Relaxed crystal structures

BaPtBiAs (Cmcm), relaxed in r2SCAN+rVV10:
{"group": "Cmcm", "cell": {"a": 4.846, "b": 18.145, "c": 4.822}, "sites": [["Ba", "4c", 0, 0.0964, 0.25], ["Pt", "4c", 0, 0.3313, 0.25], ["Bi", "4c", 0, 0.7508, 0.25], ["As", "4c", 0, 0.4664, 0.25]]}

BaPdPbBi (Cmcm), relaxed in r2SCAN+rVV10:
{"group": "Cmcm", "cell": {"a": 4.952, "b": 19.561, "c": 4.992}, "sites": [["Ba", "4c", 0, 0.1058, 0.25], ["Pd", "4c", 0, 0.3149, 0.25], ["Pb", "4c", 0, 0.7475, 0.25], ["Bi", "4c", 0, 0.4522, 0.25]]}

BaPbSnBi (Pmmm), relaxed in r2SCAN+rVV10:
{"group": "Pmmm", "cell": {"a": 5.13, "b": 5.001, "c": 5.01}, "sites": [["Ba", "1a", 0, 0, 0], ["Sn", "1f", 0.5, 0.5, 0], ["Pb", "1d", 0.5, 0, 0.5], ["Bi", "1g", 0, 0.5, 0.5]]}

BaTlPbBi (Pmmm), relaxed in r2SCAN+rVV10:
{"group": "Pmmm", "cell": {"a": 5.103, "b": 4.94, "c": 5.234}, "sites": [["Ba", "1a", 0, 0, 0], ["Tl", "1f", 0.5, 0.5, 0], ["Pb", "1d", 0.5, 0, 0.5], ["Bi", "1g", 0, 0.5, 0.5]]}

CaTlPbBi (Pmmm), relaxed in r2SCAN+rVV10:
{"group": "Pmmm", "cell": {"a": 5.051, "b": 4.69, "c": 4.949}, "sites": [["Ca", "1a", 0, 0, 0], ["Tl", "1f", 0.5, 0.5, 0], ["Pb", "1d", 0.5, 0, 0.5], ["Bi", "1g", 0, 0.5, 0.5]]}

BaAlSiH (P3m1), relaxed in r2SCAN+rVV10:
{"group": "P3m1", "cell": {"a": 4.309, "c": 5.216}, "sites": [["Ba", "1a", 0, 0, 0], ["Al", "1c", "2/3", "1/3", 0.5377], ["Si", "1b", "1/3", "2/3", 0.4585], ["H", "1c", "2/3", "1/3", 0.8686]]}

BaMgSiH (P4/nmm), relaxed in r2SCAN+rVV10:
{"group": "P4/nmm", "origin": 2, "cell": {"a": 4.53, "c": 9.031}, "sites": [["Ba", "2c", 0.25, 0.25, 0.153], ["Mg", "2b", 0.75, 0.25, 0.5], ["Si", "2c", 0.25, 0.25, 0.6662], ["H", "2a", 0.75, 0.25, 0]]}

BaInGaH (P3m1), relaxed in r2SCAN:
{"group": "P3m1", "cell": {"a": 4.8, "c": 4.755}, "sites": [["Ba", "1a", 0, 0, 0], ["Ga", "1c", "2/3", "1/3", 0.529], ["In", "1b", "1/3", "2/3", 0.4813], ["H", "1c", "2/3", "1/3", 0.8811]]}

BaRhPbBi (Cmcm), relaxed in r2SCAN+rVV10:
{"group": "Cmcm", "cell": {"a": 4.923, "b": 19.11, "c": 4.986}, "sites": [["Ba", "4c", 0, 0.1055, 0.25], ["Rh", "4c", 0, 0.312, 0.25], ["Pb", "4c", 0, 0.7475, 0.25], ["Bi", "4c", 0, 0.4496, 0.25]]}

BaAuSnBi (Cmcm), relaxed in r2SCAN:
{"group": "Cmcm", "cell": {"a": 4.915, "b": 19.725, "c": 5.15}, "sites": [["Ba", "4c", 0, 0.1067, 0.25], ["Au", "4c", 0, 0.3121, 0.25], ["Sn", "4c", 0, 0.7479, 0.25], ["Bi", "4c", 0, 0.4582, 0.25]]}

BaAuSnBi (Cmcm), relaxed in r2SCAN+rVV10:
{"group": "Cmcm", "cell": {"a": 4.872, "b": 19.579, "c": 5.126}, "sites": [["Ba", "4c", 0, 0.1069, 0.25], ["Au", "4c", 0, 0.3125, 0.25], ["Sn", "4c", 0, 0.7473, 0.25], ["Bi", "4c", 0, 0.4583, 0.25]]}

BaAuSnSb (Cmcm), relaxed in r2SCAN+rVV10:
{"group": "Cmcm", "cell": {"a": 4.838, "b": 19.201, "c": 5.03}, "sites": [["Ba", "4c", 0, 0.1038, 0.25], ["Au", "4c", 0, 0.3188, 0.25], ["Sn", "4c", 0, 0.7487, 0.25], ["Sb", "4c", 0, 0.4623, 0.25]]}

BaAuPbSn (Cmcm), relaxed in PBEsol:
{"group": "Cmcm", "cell": {"a": 4.834, "b": 19.928, "c": 4.924}, "sites": [["Ba", "4c", 0, 0.1126, 0.25], ["Au", "4c", 0, 0.318, 0.25], ["Sn", "4c", 0, 0.7487, 0.25], ["Pb", "4c", 0, 0.4582, 0.25]]}

BaPdBiSb (Cmcm), relaxed in PBEsol:
{"group": "Cmcm", "cell": {"a": 4.883, "b": 18.766, "c": 5.002}, "sites": [["Ba", "4c", 0, 0.1041, 0.25], ["Pd", "4c", 0, 0.321, 0.25], ["Bi", "4c", 0, 0.7488, 0.25], ["Sb", "4c", 0, 0.4601, 0.25]]}

BaAuInBi (Cmcm), relaxed in r2SCAN+rVV10:
{"group": "Cmcm", "cell": {"a": 4.856, "b": 20.536, "c": 4.884}, "sites": [["Ba", "4c", 0, 0.1046, 0.25], ["Au", "4c", 0, 0.314, 0.25], ["In", "4c", 0, 0.7489, 0.25], ["Bi", "4c", 0, 0.4517, 0.25]]}

BaAuInSb (Cmcm), relaxed in r2SCAN+rVV10:
{"group": "Cmcm", "cell": {"a": 4.783, "b": 19.814, "c": 4.875}, "sites": [["Ba", "4c", 0, 0.103, 0.25], ["Au", "4c", 0, 0.3209, 0.25], ["In", "4c", 0, 0.7488, 0.25], ["Sb", "4c", 0, 0.4594, 0.25]]}

BaAgInBi (Cmcm), relaxed in r2SCAN:
{"group": "Cmcm", "cell": {"a": 4.911, "b": 20.505, "c": 4.996}, "sites": [["Ba", "4c", 0, 0.1037, 0.25], ["Ag", "4c", 0, 0.3161, 0.25], ["In", "4c", 0, 0.7472, 0.25], ["Bi", "4c", 0, 0.455, 0.25]]}

BaPdSnBi (Cmcm), relaxed in r2SCAN+rVV10:
{"group": "Cmcm", "cell": {"a": 4.879, "b": 19.486, "c": 4.881}, "sites": [["Ba", "4c", 0, 0.1069, 0.25], ["Pd", "4c", 0, 0.3099, 0.25], ["Sn", "4c", 0, 0.7488, 0.25], ["Bi", "4c", 0, 0.4502, 0.25]]}

BaPdTlBi (Cmcm), relaxed in r2SCAN+rVV10:
{"group": "Cmcm", "cell": {"a": 5.027, "b": 18.693, "c": 5.126}, "sites": [["Ba", "4c", 0, 0.1027, 0.25], ["Pd", "4c", 0, 0.3057, 0.25], ["Tl", "4c", 0, 0.7441, 0.25], ["Bi", "4c", 0, 0.4495, 0.25]]}
